Relaxed crystal structures

Ca3Co2Sn7 (Cmmm), relaxed in r2SCAN:
{"group": "Cmmm", "cell": {"a": 4.591, "b": 27.288, "c": 4.595}, "sites": [["Ca", "2a", 0, 0, 0], ["Ca", "4j", 0, 0.3157, 0.5], ["Co", "4i", 0, 0.1272, 0], ["Sn", "2c", 0.5, 0, 0.5], ["Sn", "4i", 0, 0.2172, 0], ["Sn", "4i", 0, 0.4094, 0], ["Sn", "4j", 0, 0.0889, 0.5]]}

Pr3Co2Sn7 (Cmmm), relaxed in r2SCAN:
{"group": "Cmmm", "cell": {"a": 4.58, "b": 27.554, "c": 4.588}, "sites": [["Pr", "2a", 0, 0, 0], ["Pr", "4j", 0, 0.3145, 0.5], ["Co", "4i", 0, 0.1277, 0], ["Sn", "2c", 0.5, 0, 0.5], ["Sn", "4i", 0, 0.2173, 0], ["Sn", "4i", 0, 0.4082, 0], ["Sn", "4j", 0, 0.0917, 0.5]]}

U3Co2Si7 (Cmmm), relaxed in r2SCAN:
{"group": "Cmmm", "cell": {"a": 3.961, "b": 24.695, "c": 4.017}, "sites": [["U", "2a", 0, 0, 0], ["U", "4j", 0, 0.3163, 0.5], ["Co", "4i", 0, 0.1289, 0], ["Si", "2c", 0.5, 0, 0.5], ["Si", "4i", 0, 0.2213, 0], ["Si", "4i", 0, 0.4134, 0], ["Si", "4j", 0, 0.0872, 0.5]]}

Sm3Co2Ge7 (Cmmm), relaxed in r2SCAN:
{"group": "Cmmm", "cell": {"a": 4.19, "b": 25.31, "c": 4.226}, "sites": [["Sm", "2a", 0, 0, 0], ["Sm", "4j", 0, 0.3153, 0.5], ["Co", "4i", 0, 0.1284, 0], ["Ge", "2c", 0.5, 0, 0.5], ["Ge", "4i", 0, 0.2197, 0], ["Ge", "4i", 0, 0.4096, 0], ["Ge", "4j", 0, 0.0903, 0.5]]}

Y3Co2Si7 (Cmmm), relaxed in r2SCAN:
{"group": "Cmmm", "cell": {"a": 3.986, "b": 24.469, "c": 4.05}, "sites": [["Y", "2a", 0, 0, 0], ["Y", "4j", 0, 0.3155, 0.5], ["Co", "4i", 0, 0.1284, 0], ["Si", "2c", 0.5, 0, 0.5], ["Si", "4i", 0, 0.221, 0], ["Si", "4i", 0, 0.4106, 0], ["Si", "4j", 0, 0.0894, 0.5]]}

U3Ni2Si7 (Pm), relaxed in r2SCAN:
{"group": "Pm", "cell": {"a": 4.042, "b": 4.039, "c": 12.437, "beta": 99.02}, "sites": [["U", "1a", 0, 0, 0], ["U", "1a", 0.3652, 0, 0.7403], ["U", "1b", 0.6733, 0.5, 0.3696], ["Ni", "1b", 0.5389, 0.5, 0.1107], ["Ni", "1b", 0.798, 0.5, 0.6281], ["Si", "1a", 0.1834, 0, 0.3938], ["Si", "1a", 0.6517, 0, 0.1948], ["Si", "1a", 0.7671, 0, 0.5452], ["Si", "1b", 0.086, 0.5, 0.1944], ["Si", "1b", 0.2574, 0.5, 0.5459], ["Si", "1b", 0.4609, 0.5, 0.9244], ["Si", "1b", 0.9035, 0.5, 0.8156]]}

Pr3Ni2Sn7 (Cmmm), relaxed in r2SCAN:
{"group": "Cmmm", "cell": {"a": 4.604, "b": 27.541, "c": 4.599}, "sites": [["Pr", "2a", 0, 0, 0], ["Pr", "4j", 0, 0.3152, 0.5], ["Ni", "4i", 0, 0.1282, 0], ["Sn", "2c", 0.5, 0, 0.5], ["Sn", "4i", 0, 0.2184, 0], ["Sn", "4i", 0, 0.4096, 0], ["Sn", "4j", 0, 0.0902, 0.5]]}
